Relaxed structures: Pbcn FeAl3Si2(001) on Fm-3m Cu(110)

3 cells of FeAl3Si2(001) on 12 of Cu(110), with [110] along [1-12]; the film is strained by +2.8% and −3.1% in the plane and +0.4% along its normal. The learned potential PET-MAD placed the film on the substrate, for up to three pairs of terminations. DFT then relaxed up to 6 Å on each side of the interface, with the rest of the substrate held and the rest of the film rigid, and the same atoms of each slab alone.

The interface (54 Al, 120 Cu, 18 Fe and 36 Si atoms), relaxed in r2SCAN+rVV10:
228
Lattice="-5.0479 7.1388 0 -12.6197 -3.5694 0 0 0 38.4" pbc="T T F"
Cu -13.878 -1.787 6.675
Cu -11.354 -1.787 6.675
Cu -8.83 -1.787 6.675
Cu -16.402 1.783 6.675
Cu -13.878 1.783 6.675
Cu -11.354 1.783 6.675
Cu -8.83 1.783 6.675
Cu -6.306 1.783 6.675
Cu -3.782 1.783 6.675
Cu -11.354 5.352 6.675
Cu -8.83 5.352 6.675
Cu -6.306 5.352 6.675
Cu -15.14 -0.002 7.81
Cu -12.616 -0.002 7.81
Cu -10.092 -0.002 7.81
Cu -7.568 -0.002 7.81
Cu -5.044 -0.002 7.81
Cu -2.52 -0.002 7.81
Cu -17.664 3.568 7.81
Cu -15.14 3.568 7.81
Cu -12.616 3.568 7.81
Cu -10.092 3.568 7.81
Cu -7.568 3.568 7.81
Cu -5.044 3.568 7.81
Cu -13.877 -1.785 9.108
Cu -11.353 -1.784 9.108
Cu -8.829 -1.785 9.108
Cu -16.401 1.785 9.108
Cu -13.877 1.785 9.108
Cu -11.353 1.785 9.108
Cu -8.829 1.785 9.108
Cu -6.305 1.785 9.108
Cu -3.781 1.785 9.108
Cu -11.353 5.354 9.108
Cu -8.829 5.354 9.108
Cu -6.305 5.354 9.108
Cu -12.618 0 10.343
Cu -10.094 0 10.343
Cu -7.57 0 10.343
Cu -5.046 0 10.343
Cu -2.523 0 10.343
Cu 0.001 0 10.343
Cu -15.142 3.569 10.343
Cu -12.618 3.569 10.343
Cu -10.094 3.569 10.343
Cu -7.57 3.569 10.343
Cu -5.046 3.569 10.343
Cu -2.523 3.569 10.343
Cu -11.358 -1.785 11.581
Cu -8.834 -1.785 11.581
Cu -6.31 -1.785 11.581
Cu -13.882 1.785 11.581
Cu -11.358 1.785 11.581
Cu -8.834 1.785 11.581
Cu -6.31 1.785 11.581
Cu -3.786 1.785 11.581
Cu -1.262 1.785 11.581
Cu -8.834 5.354 11.581
Cu -6.31 5.354 11.581
Cu -3.786 5.354 11.581
Cu -12.634 -0.014 12.847
Cu -10.111 -0.016 12.823
Cu -7.582 -0.002 12.806
Cu -15.157 3.564 12.84
Cu -12.633 3.556 12.827
Cu -10.109 3.574 12.807
Cu -2.561 3.578 12.844
Cu -5.053 0.026 12.866
Cu -2.545 0.023 12.863
Cu -0.036 0.022 12.856
Cu -7.573 3.602 12.857
Cu -5.067 3.594 12.864
Cu -6.325 -1.785 14.045
Cu -8.849 1.785 14.019
Cu -11.393 -1.801 14.125
Cu -8.863 -1.805 14.068
Cu -13.915 1.768 14.103
Cu -11.387 1.753 14.078
Cu -6.333 1.805 14.089
Cu -1.324 1.834 14.119
Cu -8.856 5.383 14.092
Cu -3.849 5.418 14.095
Cu -3.839 1.829 14.185
Cu -6.349 5.425 14.196
Cu -10.155 -0.039 15.304
Cu -7.603 -0.028 15.254
Cu -12.676 3.529 15.302
Cu -10.135 3.53 15.258
Cu -12.71 -3.436 15.434
Cu -12.655 -0.012 15.401
Cu -5.077 0.015 15.438
Cu -2.597 0.077 15.412
Cu -15.186 3.576 15.384
Cu -7.593 3.603 15.384
Cu -5.124 3.65 15.403
Cu -2.615 3.676 15.363
Cu -8.877 1.734 16.411
Cu -6.363 1.792 16.523
Cu -11.416 5.261 16.464
Cu -8.904 5.28 16.524
Cu -8.889 -1.805 16.554
Cu -11.421 1.768 16.571
Cu -3.953 5.483 16.567
Cu -13.899 1.807 16.662
Cu -1.43 1.962 16.653
Cu -11.396 -1.749 16.751
Cu -3.901 1.95 16.789
Cu -6.403 5.53 16.841
Cu -7.416 -0.036 17.708
Cu -10.031 0.106 17.825
Cu -9.988 3.511 17.758
Cu -3.093 -0.096 17.865
Cu -12.672 3.617 17.854
Al -15.344 0.386 17.959
Cu -15.32 3.525 18.037
Cu -5.501 3.53 17.973
Cu -12.654 -0.169 18.231
Al -0.347 0.446 18.16
Cu -7.822 2.285 18.446
Cu -5.316 -1.296 18.539
Al -5.425 1.153 18.803
Al -7.803 4.704 18.83
Cu -2.354 1.875 18.948
Cu -4.538 5.5 18.931
Al -8.666 -1.631 18.954
Al -11.399 1.909 18.983
Al -11.062 -1.803 20.068
Al -9.202 0.872 20.108
Al -15.126 2.095 20.234
Al -3.522 -0.217 20.287
Al -4.2 3.092 20.269
Al -10.07 4.11 20.269
Si -13.059 3.541 20.383
Si -6.531 -0.729 20.492
Si -12.543 0.359 20.59
Si -7.222 2.488 20.61
Si -1.274 1.223 20.751
Si -5.814 5.199 20.766
Fe -8.697 -1.337 21.313
Fe -14.617 -0.152 21.385
Fe -5.395 1.124 21.393
Fe -11.263 2.23 21.364
Fe -17.18 3.445 21.353
Fe -7.876 4.655 21.415
Si -10.515 0.042 22.148
Si -15.037 3.998 22.124
Si -3.297 1.638 22.24
Si -9.143 2.762 22.218
Si -4.695 -1.18 22.284
Si -3.769 4.816 22.271
Al -7.643 0.628 22.397
Al -13.551 1.867 22.422
Al -11.807 4.477 22.393
Al -12.48 -1.431 22.542
Al -1.843 -0.503 22.538
Al -5.841 3.305 22.525
Al -8.76 -1.436 23.675
Al -14.613 -0.247 23.712
Al -5.385 0.929 23.718
Al -11.27 2.136 23.697
Al -17.14 3.326 23.701
Al -7.92 4.49 23.726
Al -10.745 -0.195 24.96
Al -3.107 1.259 24.996
Al -8.996 2.449 24.996
Al -14.885 3.639 24.996
Al -4.015 4.564 24.96
Al -9.904 5.754 24.96
Si -12.82 -1.682 25.139
Si -6.09 3.077 25.139
Si -11.979 4.267 25.139
Si -7.497 0.315 25.185
Si -13.386 1.504 25.185
Si -6.656 6.264 25.185
Fe -8.746 -1.514 26.056
Fe -14.635 -0.325 26.056
Fe -5.377 0.865 26.057
Fe -11.266 2.055 26.057
Fe -17.155 3.245 26.057
Fe -7.905 4.434 26.056
Si -10.866 -2.06 26.924
Si -4.135 2.699 26.924
Si -10.024 3.889 26.924
Si -3.564 -0.496 26.977
Si -9.453 0.694 26.977
Si -15.343 1.884 26.977
Al -6.472 -1.115 27.12
Al -12.361 0.075 27.12
Al -5.631 4.834 27.12
Al -1.49 0.99 27.15
Al -7.38 2.18 27.15
Al -13.269 3.37 27.15
Al -8.742 -1.444 28.403
Al -14.631 -0.254 28.403
Al -5.381 0.939 28.402
Al -11.271 2.128 28.402
Al -17.16 3.318 28.402
Al -7.901 4.505 28.403
Al -3.367 -0.298 29.624
Al -9.256 0.892 29.624
Al -15.146 2.082 29.624
Al -11.036 -1.735 29.678
Al -4.306 3.024 29.678
Al -10.195 4.214 29.678
Si -1.291 1.203 29.802
Si -7.18 2.393 29.802
Si -13.069 3.582 29.802
Si -6.626 -0.799 29.887
Si -12.515 0.391 29.887
Si -5.785 5.15 29.887
Fe -8.77 -1.316 30.729
Fe -14.659 -0.126 30.729
Fe -5.349 1.052 30.729
Fe -11.238 2.241 30.729
Fe -17.128 3.431 30.729
Fe -7.928 4.633 30.729
Si -3.201 1.56 31.473
Si -9.09 2.75 31.473
Si -14.979 3.939 31.473
Si -4.736 -1.157 31.556
Si -10.625 0.033 31.556
Si -3.895 4.792 31.556
Al -7.591 0.649 31.748
Al -13.48 1.839 31.748
Al -6.75 6.598 31.748
Al -12.729 -1.457 31.81
Al -5.999 3.303 31.81
Al -11.888 4.492 31.81

The strained slab of Pbcn FeAl3Si2(001) alone (54 Al, 18 Fe and 36 Si atoms), relaxed in r2SCAN+rVV10:
108
Lattice="-5.0479 7.1388 0 -12.6197 -3.5694 0 0 0 25.92" pbc="T T F"
Al -8.37 -1.081 6.533
Al -14.257 0.107 6.534
Al -6.096 0.954 6.511
Al -11.985 2.141 6.512
Al -7.529 4.868 6.533
Al -5.252 6.902 6.511
Al -3.666 -0.091 7.699
Al -9.555 1.099 7.699
Al -15.444 2.288 7.699
Al -11.057 -1.62 7.851
Al -4.327 3.139 7.851
Al -10.216 4.329 7.851
Si -1.56 1.397 7.958
Si -7.449 2.588 7.958
Si -13.338 3.777 7.958
Si -6.62 -0.763 8.31
Si -12.509 0.426 8.312
Si -5.779 5.186 8.31
Fe -5.523 1.187 8.945
Fe -11.412 2.376 8.945
Fe -17.301 3.566 8.945
Fe -8.84 -1.227 8.987
Fe -14.729 -0.038 8.987
Fe -7.999 4.722 8.987
Si -3.395 1.704 9.782
Si -9.284 2.894 9.782
Si -15.174 4.084 9.782
Si -4.705 -1.035 9.858
Si -10.593 0.154 9.858
Si -3.863 4.914 9.858
Al -12.805 -1.426 10.032
Al -1.921 -0.387 9.978
Al -7.81 0.803 9.978
Al -13.7 1.993 9.978
Al -6.074 3.334 10.031
Al -11.963 4.523 10.031
Al -8.854 -1.319 11.299
Al -14.744 -0.129 11.299
Al -5.522 1.049 11.287
Al -11.411 2.239 11.287
Al -17.301 3.429 11.287
Al -8.013 4.631 11.299
Al -4.99 -1.278 12.543
Al -10.88 -0.089 12.543
Al -4.149 4.671 12.543
Al -3.241 1.366 12.578
Al -9.13 2.556 12.578
Al -15.019 3.746 12.578
Si -12.955 -1.575 12.721
Si -6.224 3.184 12.721
Si -12.113 4.374 12.721
Si -7.631 0.421 12.768
Si -13.52 1.611 12.768
Si -6.79 6.37 12.768
Fe -8.88 -1.408 13.639
Fe -14.769 -0.218 13.639
Fe -5.511 0.972 13.639
Fe -11.4 2.162 13.639
Fe -17.289 3.351 13.639
Fe -8.039 4.541 13.639
Si -11 -1.953 14.506
Si -4.269 2.806 14.506
Si -10.159 3.996 14.506
Si -3.698 -0.389 14.559
Si -9.588 0.801 14.559
Si -15.477 1.99 14.559
Al -6.606 -1.008 14.702
Al -12.495 0.181 14.702
Al -1.625 1.097 14.732
Al -7.514 2.287 14.732
Al -13.403 3.477 14.732
Al -5.765 4.94 14.702
Al -8.876 -1.337 15.985
Al -14.765 -0.148 15.985
Al -5.516 1.045 15.984
Al -11.405 2.235 15.984
Al -17.294 3.425 15.984
Al -8.035 4.612 15.985
Al -3.501 -0.191 17.206
Al -9.39 0.999 17.206
Al -15.28 2.189 17.206
Al -11.17 -1.629 17.26
Al -4.44 3.131 17.26
Al -10.329 4.32 17.26
Si -1.425 1.31 17.384
Si -7.314 2.499 17.384
Si -13.204 3.689 17.384
Si -6.76 -0.692 17.469
Si -12.65 0.498 17.469
Si -5.919 5.257 17.469
Fe -8.904 -1.209 18.311
Fe -14.793 -0.019 18.311
Fe -5.483 1.158 18.311
Fe -11.372 2.348 18.311
Fe -17.262 3.538 18.311
Fe -8.062 4.74 18.311
Si -4.87 -1.05 19.139
Si -10.759 0.139 19.139
Si -3.335 1.666 19.055
Si -9.224 2.856 19.055
Si -15.113 4.046 19.055
Si -4.029 4.899 19.139
Al -1.836 -0.434 19.33
Al -7.725 0.756 19.33
Al -13.614 1.946 19.33
Al -12.863 -1.35 19.393
Al -6.133 3.409 19.393
Al -12.022 4.599 19.393

The interface (54 Al, 120 Cu, 18 Fe and 36 Si atoms), relaxed in r2SCAN+rVV10:
228
Lattice="-5.0479 7.1388 0 -12.6197 -3.5694 0 0 0 40.32" pbc="T T F"
Cu -13.878 -1.787 7.399
Cu -11.354 -1.787 7.399
Cu -8.83 -1.787 7.399
Cu -16.402 1.783 7.399
Cu -13.878 1.783 7.399
Cu -11.354 1.783 7.399
Cu -8.83 1.783 7.399
Cu -6.306 1.783 7.399
Cu -3.782 1.783 7.399
Cu -11.354 5.352 7.399
Cu -8.83 5.352 7.399
Cu -6.306 5.352 7.399
Cu -15.14 -0.002 8.534
Cu -12.616 -0.002 8.534
Cu -10.092 -0.002 8.534
Cu -7.568 -0.002 8.534
Cu -5.044 -0.002 8.534
Cu -2.52 -0.002 8.534
Cu -17.664 3.568 8.534
Cu -15.14 3.568 8.534
Cu -12.616 3.568 8.534
Cu -10.092 3.568 8.534
Cu -7.568 3.568 8.534
Cu -5.044 3.568 8.534
Cu -13.877 -1.785 9.831
Cu -11.353 -1.784 9.831
Cu -8.829 -1.785 9.831
Cu -16.401 1.785 9.831
Cu -13.877 1.785 9.831
Cu -11.353 1.785 9.831
Cu -8.829 1.785 9.831
Cu -6.305 1.785 9.831
Cu -3.781 1.785 9.831
Cu -11.353 5.354 9.831
Cu -8.829 5.354 9.831
Cu -6.305 5.354 9.831
Cu -12.618 0 11.066
Cu -10.094 0 11.066
Cu -7.57 0 11.066
Cu -5.046 0 11.066
Cu -2.523 0 11.066
Cu 0.001 0 11.066
Cu -15.142 3.569 11.066
Cu -12.618 3.569 11.066
Cu -10.094 3.569 11.066
Cu -7.57 3.569 11.066
Cu -5.046 3.569 11.066
Cu -2.523 3.569 11.066
Cu -11.358 -1.785 12.304
Cu -8.834 -1.785 12.304
Cu -6.31 -1.785 12.304
Cu -13.882 1.785 12.304
Cu -11.358 1.785 12.304
Cu -8.834 1.785 12.304
Cu -6.31 1.785 12.304
Cu -3.786 1.785 12.304
Cu -1.262 1.785 12.304
Cu -8.834 5.354 12.304
Cu -6.31 5.354 12.304
Cu -3.786 5.354 12.304
Cu -12.616 -3.568 13.544
Cu -12.627 -0.011 13.539
Cu -2.553 -0.014 13.544
Cu -15.134 3.58 13.541
Cu -5.064 3.554 13.547
Cu -10.081 0.018 13.57
Cu -7.574 0.014 13.606
Cu -5.068 -0.005 13.6
Cu -12.609 3.604 13.594
Cu -10.098 3.582 13.585
Cu -7.591 3.565 13.586
Cu -2.532 3.555 13.554
Cu -11.331 -1.782 14.786
Cu -8.807 -1.758 14.84
Cu -1.293 1.734 14.777
Cu -13.868 1.787 14.761
Cu -11.367 1.797 14.769
Cu -3.823 1.772 14.817
Cu -3.788 5.342 14.763
Cu -6.331 5.361 14.762
Cu -6.308 -1.753 14.916
Cu -8.842 1.823 14.906
Cu -6.349 1.794 14.855
Cu -8.875 5.35 14.852
Cu -12.587 -3.542 16.02
Cu -12.647 -0.132 15.992
Cu -2.597 0.002 16.028
Cu -2.538 3.507 16.038
Cu -15.114 3.579 15.999
Cu -5.072 3.569 16.011
Cu -10.071 0 16.068
Cu -7.593 0.058 16.188
Cu -5.088 0.074 16.189
Cu -12.609 3.622 16.189
Cu -10.148 3.564 16.163
Cu -7.609 3.629 16.164
Cu -11.493 1.613 17.136
Cu -13.878 1.705 17.139
Cu -16.353 1.792 17.189
Cu -6.259 5.461 17.174
Cu -11.3 -1.86 17.346
Cu -1.269 1.698 17.296
Cu -8.871 -1.741 17.378
Cu -6.375 1.876 17.414
Cu -3.792 1.87 17.401
Cu -8.979 5.371 17.381
Cu -6.362 -1.695 17.519
Cu -8.883 1.954 17.569
Cu -14.975 3.424 18.449
Cu -5.066 3.778 18.431
Cu -12.648 -0.187 18.479
Cu -2.473 -0.084 18.451
Cu -15.038 0.144 18.583
Cu -10.236 0.143 18.575
Cu -10.855 3.233 18.593
Cu -17.502 3.474 18.615
Cu -7.723 0.046 18.74
Cu -7.497 4.094 18.735
Cu -5.025 0.165 18.772
Cu -12.992 2.098 19.362
Al -12.829 4.51 19.447
Al -10.602 -1.839 19.932
Al -1.172 1.518 19.879
Al -6.661 2.184 19.887
Al -9.635 4.584 20.005
Si -5.54 5.322 20.217
Si -15.115 2.13 20.342
Al -3.893 2.946 20.266
Si -9.07 1.112 20.387
Si -3.261 -0.122 20.542
Si -6.278 -0.579 20.589
Si -11.958 0.431 20.563
Fe -14.261 0.045 21.146
Fe -10.89 2.384 21.123
Fe -16.802 3.506 21.146
Fe -8.412 -1.077 21.194
Fe -7.576 4.866 21.23
Fe -5.023 1.147 21.342
Si -8.759 3.021 21.906
Si -11.693 4.483 21.901
Si -12.449 -1.477 22.001
Si -14.628 4.176 21.997
Si -2.782 1.747 22.119
Al -13.144 2.139 22.08
Si -5.762 3.353 22.056
Al -1.295 -0.366 22.2
Al -10.278 -0.022 22.326
Al -7.281 0.951 22.341
Al -3.694 4.785 22.296
Al -4.519 -1.217 22.392
Al -8.208 -1.22 23.505
Al -14.12 0.084 23.48
Al -10.799 2.365 23.456
Al -16.651 3.568 23.489
Al -7.409 4.774 23.522
Al -4.889 1.185 23.57
Al -12.134 -1.281 24.737
Al -11.277 4.652 24.743
Al -2.567 1.581 24.803
Al -8.489 2.74 24.786
Al -5.405 3.491 24.755
Al -14.372 3.936 24.797
Si -4.148 -0.989 24.942
Si -10.037 0.201 24.942
Si -15.926 1.39 24.942
Si -6.963 0.606 24.988
Si -12.852 1.796 24.988
Si -6.122 6.555 24.988
Fe -8.189 -1.21 25.859
Fe -14.078 -0.02 25.859
Fe -4.822 1.174 25.859
Fe -10.711 2.364 25.859
Fe -16.601 3.554 25.859
Fe -7.348 4.739 25.859
Si -10.332 -1.768 26.726
Si -3.601 2.991 26.726
Si -9.49 4.181 26.726
Si -13.399 -2.182 26.779
Si -6.669 2.577 26.779
Si -12.558 3.767 26.779
Al -5.957 -0.837 26.923
Al -11.846 0.353 26.923
Al -5.115 5.112 26.923
Al -2.872 -0.072 26.953
Al -8.761 1.117 26.953
Al -14.65 2.307 26.953
Al -8.277 -1.211 28.201
Al -14.166 -0.021 28.201
Al -4.867 1.204 28.206
Al -10.757 2.394 28.206
Al -16.646 3.584 28.206
Al -7.436 4.738 28.201
Al -0.994 1.247 29.434
Al -6.883 2.436 29.434
Al -12.772 3.626 29.434
Al -10.645 -1.434 29.491
Al -3.915 3.325 29.491
Al -9.804 4.515 29.491
Si -3.166 -0.232 29.62
Si -9.055 0.958 29.62
Si -14.945 2.148 29.62
Si -6.252 -0.536 29.717
Si -12.141 0.654 29.717
Si -5.41 5.413 29.717
Fe -8.402 -1.142 30.535
Fe -14.291 0.048 30.535
Fe -5.021 1.276 30.545
Fe -10.91 2.466 30.545
Fe -16.799 3.656 30.545
Fe -7.56 4.808 30.535
Si -2.825 1.689 31.137
Si -8.714 2.879 31.137
Si -14.604 4.069 31.137
Si -12.461 -1.24 31.47
Si -5.731 3.519 31.47
Si -11.62 4.709 31.47
Al -4.447 -0.914 31.735
Al -10.337 0.276 31.735
Al -7.231 0.798 31.701
Al -13.12 1.988 31.701
Al -3.606 5.035 31.735
Al -6.39 6.747 31.701
Al -11.32 -3.02 32.967
Al -8.694 -1.595 32.972
Al -14.583 -0.406 32.972
Al -4.589 1.74 32.967
Al -10.479 2.929 32.967
Al -7.853 4.354 32.972

The strained slab of Pbcn FeAl3Si2(001) alone (54 Al, 18 Fe and 36 Si atoms), relaxed in r2SCAN+rVV10:
108
Lattice="-5.0479 7.1388 0 -12.6197 -3.5694 0 0 0 25.92" pbc="T T F"
Al -1.014 1.419 6.511
Al -6.903 2.609 6.511
Al -12.792 3.799 6.511
Al -10.584 -1.605 6.579
Al -3.853 3.154 6.579
Al -9.742 4.344 6.579
Si -3.121 -0.067 6.798
Si -9.01 1.123 6.798
Si -14.899 2.313 6.798
Si -6.216 -0.654 6.871
Si -12.105 0.536 6.871
Si -5.375 5.295 6.871
Fe -8.367 -1.108 7.619
Fe -14.256 0.082 7.619
Fe -5.004 1.209 7.615
Fe -10.893 2.399 7.615
Fe -16.782 3.588 7.615
Fe -7.525 4.841 7.619
Si -12.406 -1.372 8.531
Si -2.845 1.815 8.468
Si -8.734 3.004 8.468
Si -5.676 3.387 8.531
Si -14.623 4.194 8.468
Si -11.565 4.577 8.531
Al -1.321 -0.316 8.642
Al -7.21 0.874 8.642
Al -13.099 2.064 8.642
Al -4.399 -1.091 8.69
Al -10.288 0.099 8.69
Al -3.558 4.858 8.69
Al -8.265 -1.159 9.934
Al -14.154 0.031 9.934
Al -4.899 1.205 9.931
Al -10.789 2.395 9.931
Al -16.678 3.585 9.931
Al -7.423 4.79 9.934
Al -12.145 -1.263 11.174
Al -2.606 1.582 11.21
Al -8.495 2.772 11.209
Al -5.415 3.496 11.174
Al -14.384 3.961 11.209
Al -11.304 4.686 11.174
Si -4.16 -0.971 11.359
Si -10.049 0.219 11.359
Si -6.976 0.625 11.406
Si -15.938 1.409 11.359
Si -12.865 1.815 11.406
Si -6.134 6.574 11.406
Fe -8.201 -1.191 12.277
Fe -14.091 -0.001 12.277
Fe -4.835 1.193 12.277
Fe -10.724 2.383 12.277
Fe -16.613 3.572 12.277
Fe -7.36 4.758 12.277
Si -10.344 -1.75 13.144
Si -3.614 3.01 13.144
Si -9.503 4.199 13.144
Si -13.412 -2.163 13.197
Si -6.681 2.596 13.197
Si -12.57 3.786 13.197
Al -5.969 -0.818 13.34
Al -11.858 0.372 13.34
Al -5.128 5.131 13.34
Al -2.884 -0.054 13.37
Al -8.774 1.136 13.37
Al -14.663 2.326 13.37
Al -8.29 -1.192 14.619
Al -14.179 -0.002 14.619
Al -4.88 1.223 14.623
Al -10.769 2.413 14.623
Al -16.658 3.602 14.623
Al -7.448 4.757 14.619
Al -10.658 -1.416 15.909
Al -1.006 1.265 15.852
Al -6.896 2.455 15.852
Al -3.927 3.343 15.909
Al -12.785 3.645 15.852
Al -9.817 4.533 15.909
Si -3.179 -0.213 16.037
Si -9.068 0.976 16.037
Si -14.957 2.166 16.037
Si -6.264 -0.517 16.135
Si -12.153 0.673 16.135
Si -5.423 5.432 16.135
Fe -8.414 -1.123 16.953
Fe -14.303 0.067 16.953
Fe -5.034 1.295 16.963
Fe -10.923 2.485 16.963
Fe -16.812 3.675 16.963
Fe -7.573 4.826 16.953
Si -2.838 1.708 17.554
Si -8.727 2.897 17.554
Si -14.616 4.087 17.554
Si -12.474 -1.222 17.888
Si -5.743 3.538 17.888
Si -11.632 4.728 17.888
Al -1.354 -0.373 18.119
Al -7.244 0.816 18.119
Al -13.133 2.006 18.119
Al -4.46 -0.895 18.152
Al -10.349 0.295 18.152
Al -3.619 5.054 18.152
Al -11.332 -3.001 19.384
Al -8.707 -1.577 19.39
Al -14.596 -0.387 19.39
Al -4.602 1.758 19.384
Al -10.491 2.948 19.384
Al -7.865 4.372 19.39

The interface (54 Al, 120 Cu, 18 Fe and 36 Si atoms), relaxed in r2SCAN+rVV10:
228
Lattice="-5.0479 7.1388 0 -12.6197 -3.5694 0 0 0 40.32" pbc="T T F"
Cu -13.878 -1.787 7.2
Cu -11.354 -1.787 7.2
Cu -8.83 -1.787 7.2
Cu -16.402 1.783 7.2
Cu -13.878 1.783 7.2
Cu -11.354 1.783 7.2
Cu -8.83 1.783 7.2
Cu -6.306 1.783 7.2
Cu -3.782 1.783 7.2
Cu -11.354 5.352 7.2
Cu -8.83 5.352 7.2
Cu -6.306 5.352 7.2
Cu -15.14 -0.002 8.335
Cu -12.616 -0.002 8.335
Cu -10.092 -0.002 8.335
Cu -7.568 -0.002 8.335
Cu -5.044 -0.002 8.335
Cu -2.52 -0.002 8.335
Cu -17.664 3.568 8.335
Cu -15.14 3.568 8.335
Cu -12.616 3.568 8.335
Cu -10.092 3.568 8.335
Cu -7.568 3.568 8.335
Cu -5.044 3.568 8.335
Cu -13.877 -1.785 9.632
Cu -11.353 -1.784 9.632
Cu -8.829 -1.785 9.632
Cu -16.401 1.785 9.632
Cu -13.877 1.785 9.632
Cu -11.353 1.785 9.632
Cu -8.829 1.785 9.632
Cu -6.305 1.785 9.632
Cu -3.781 1.785 9.632
Cu -11.353 5.354 9.632
Cu -8.829 5.354 9.632
Cu -6.305 5.354 9.632
Cu -12.618 0 10.867
Cu -10.094 0 10.867
Cu -7.57 0 10.867
Cu -5.046 0 10.867
Cu -2.523 0 10.867
Cu 0.001 0 10.867
Cu -15.142 3.569 10.867
Cu -12.618 3.569 10.867
Cu -10.094 3.569 10.867
Cu -7.57 3.569 10.867
Cu -5.046 3.569 10.867
Cu -2.523 3.569 10.867
Cu -11.358 -1.785 12.106
Cu -8.834 -1.785 12.106
Cu -6.31 -1.785 12.106
Cu -13.882 1.785 12.106
Cu -11.358 1.785 12.106
Cu -8.834 1.785 12.106
Cu -6.31 1.785 12.106
Cu -3.786 1.785 12.106
Cu -1.262 1.785 12.106
Cu -8.834 5.354 12.106
Cu -6.31 5.354 12.106
Cu -3.786 5.354 12.106
Cu -10.077 -0.016 13.333
Cu -7.542 0.006 13.318
Cu -10.091 3.559 13.341
Cu -12.623 -0.022 13.35
Cu -2.544 0.026 13.372
Cu -0.013 0.003 13.357
Cu -15.146 3.536 13.356
Cu -12.604 3.527 13.37
Cu -7.555 3.585 13.382
Cu -5.061 3.575 13.42
Cu -2.557 3.56 13.37
Cu -5.065 0.054 13.46
Cu -8.799 -1.851 14.522
Cu -8.799 1.784 14.545
Cu -11.332 -1.805 14.586
Cu -13.885 1.723 14.606
Cu -11.35 1.702 14.598
Cu -1.292 1.8 14.596
Cu -11.325 5.31 14.631
Cu -8.85 5.38 14.561
Cu -3.813 5.371 14.638
Cu -3.825 1.836 14.739
Cu -6.32 5.407 14.667
Cu -6.309 1.873 14.783
Cu -7.555 -0.047 15.711
Cu -10.052 -0.035 15.799
Cu -10.138 3.407 15.809
Cu -12.599 -3.505 15.87
Cu -12.578 -0.034 15.877
Cu -2.619 0.035 15.901
Cu -15.164 0.084 15.916
Cu -12.616 3.359 15.901
Cu -15.109 3.487 15.862
Cu -7.578 3.691 15.933
Cu -5.024 3.734 16.057
Cu -5.175 0.177 16.213
Cu -8.844 -1.84 16.88
Cu -9.143 5.274 16.894
Cu -13.857 -1.711 17.028
Cu -8.74 1.708 16.961
Cu -11.252 -1.79 17.078
Cu -11.501 5.101 17.058
Cu -13.764 1.665 17.217
Cu -6.262 5.625 17.231
Cu -11.225 1.504 17.251
Cu -3.798 1.929 17.315
Cu -16.384 1.974 17.285
Cu -6.275 2.251 17.482
Cu -7.178 0.071 18.052
Cu -3.191 -0.316 18.318
Cu -10.024 3.414 18.347
Cu -15.16 0.195 18.447
Cu -12.546 -3.248 18.498
Cu -9.827 -0.206 18.476
Cu -14.88 3.577 18.454
Cu -7.682 4.32 18.55
Cu -12.427 -0.337 18.699
Cu -12.389 2.971 18.722
Cu -5.045 4.018 18.876
Al -8.037 -1.974 19.054
Cu -5.413 -1.371 19.108
Al -2.091 1.52 19.178
Al -8.09 2.079 19.182
Al -13.587 1.276 20.131
Al -6.555 5.896 20.111
Al -10.549 1.609 20.158
Al -16.316 2.669 20.187
Al -4.508 0.585 20.323
Al -7.413 0.028 20.521
Si -3.104 3.317 20.646
Si -8.902 4.407 20.594
Si -12.705 -2.082 20.653
Si -9.794 -1.45 20.658
Si -6.001 2.714 20.67
Si -11.786 3.88 20.824
Fe -14.06 3.46 21.318
Fe -11.573 -0.216 21.409
Fe -2.296 1.046 21.472
Fe -8.17 2.21 21.524
Fe -4.834 4.545 21.509
Fe -5.639 -1.393 21.566
Si -3.474 -0.806 22.281
Si -9.435 0.435 22.292
Si -15.282 1.617 22.261
Si -12.254 1.909 22.262
Si -5.52 6.694 22.3
Al -13.776 -0.536 22.448
Al -10.973 -2.621 22.517
Al -7.899 -1.702 22.541
Si -6.236 0.791 22.485
Al -7.04 4.22 22.483
Al -4.207 2.218 22.588
Al -10.073 3.355 22.592
Al -13.929 3.325 23.744
Al -5.523 -1.454 23.825
Al -11.435 -0.284 23.766
Al -2.148 0.965 23.79
Al -8.03 2.158 23.82
Al -4.715 4.53 23.801
Al -6.037 0.871 25.046
Al -11.926 2.061 25.046
Al -5.195 6.82 25.046
Al -9.113 0.103 25.081
Al -15.002 1.292 25.081
Al -8.272 6.052 25.081
Si -10.674 -2.428 25.224
Si -3.943 2.331 25.224
Si -9.832 3.521 25.224
Si -7.6 -2.022 25.271
Si -13.489 -0.832 25.271
Si -6.759 3.927 25.271
Fe -5.459 -1.454 26.142
Fe -11.348 -0.264 26.142
Fe -2.095 0.921 26.142
Fe -7.985 2.111 26.142
Fe -13.874 3.301 26.142
Fe -4.618 4.495 26.142
Si -4.238 0.363 27.009
Si -10.127 1.552 27.009
Si -16.017 2.742 27.009
Si -7.306 -0.051 27.062
Si -13.195 1.139 27.062
Si -6.464 5.898 27.062
Al -12.483 -2.275 27.205
Al -9.398 -1.511 27.235
Al -5.752 2.484 27.205
Al -2.667 3.248 27.235
Al -11.642 3.674 27.205
Al -8.557 4.438 27.235
Al -5.537 -1.431 28.504
Al -11.426 -0.242 28.504
Al -2.17 0.942 28.474
Al -8.059 2.132 28.474
Al -13.948 3.321 28.474
Al -4.696 4.518 28.504
Al -7.566 -0.138 29.76
Al -4.495 0.643 29.774
Al -13.456 1.052 29.76
Al -10.384 1.832 29.774
Al -16.273 3.022 29.774
Al -6.725 5.811 29.76
Si -9.666 -1.63 29.919
Si -2.936 3.13 29.919
Si -8.825 4.319 29.919
Si -12.753 -2.029 30.006
Si -6.022 2.73 30.006
Si -11.912 3.92 30.006
Fe -5.643 -1.379 30.832
Fe -11.532 -0.189 30.832
Fe -2.291 0.988 30.767
Fe -8.18 2.177 30.767
Fe -14.069 3.367 30.767
Fe -4.801 4.57 30.832
Si -3.529 -0.901 31.617
Si -9.418 0.289 31.617
Si -15.307 1.478 31.617
Si -6.246 0.762 31.734
Si -12.135 1.951 31.734
Si -5.405 6.711 31.734
Al -7.832 -1.802 31.92
Al -13.722 -0.612 31.92
Al -6.991 4.147 31.92
Al -10.931 -2.398 31.964
Al -4.2 2.361 31.964
Al -10.09 3.551 31.964
Al -2.2 0.676 33.185
Al -8.089 1.866 33.185
Al -13.979 3.056 33.185
